Relaxed surfaces of RaO (F-43m)

Miller indices refer to the conventional cell with roughly a = 6.1 Å. A slab's termination, or an adsorbate's site, needn't be the most stable one. Unless it was free, the lattice is the bulk crystal's, which may come from another functional.

A (100) slab (10 O and 10 Ra atoms), relaxed in r2SCAN+rVV10:
20
Lattice="6.0762 0 0 0 6.0762 0 0 0 31.1106" pbc="T T F"
O 1.519 4.557 8.994
Ra 6.005 0.073 9.557
Ra 3.11 2.965 9.557
O 1.519 1.519 11.023
O 4.557 4.557 11.016
Ra 0.027 3.07 12.522
Ra 3.011 6.045 12.522
O 4.557 1.519 13.993
O 1.519 4.557 14.087
Ra 0 0.027 15.555
Ra 3.038 3.011 15.555
O 4.557 4.557 17.024
O 1.519 1.519 17.117
Ra 6.049 3.07 18.589
Ra 3.065 6.045 18.589
O 4.557 1.519 20.088
O 1.519 4.557 20.094
Ra 0.072 0.073 21.553
Ra 2.967 2.965 21.553
O 4.557 4.557 22.117

A (100) slab with Ra beyond the crystal's formula (4 O and 5 Ra atoms), relaxed in r2SCAN+rVV10:
9
Lattice="4.2965 0 0 0 4.2965 0 0 0 28.0724" pbc="T T F"
Ra 0 0 7.987
O 0 2.148 9.39
Ra 2.148 2.148 10.985
O 2.148 0 12.5
Ra 0 0 14.036
O 0 2.148 15.573
Ra 2.148 2.148 17.087
O 2.148 0 18.682
Ra 0 0 20.086
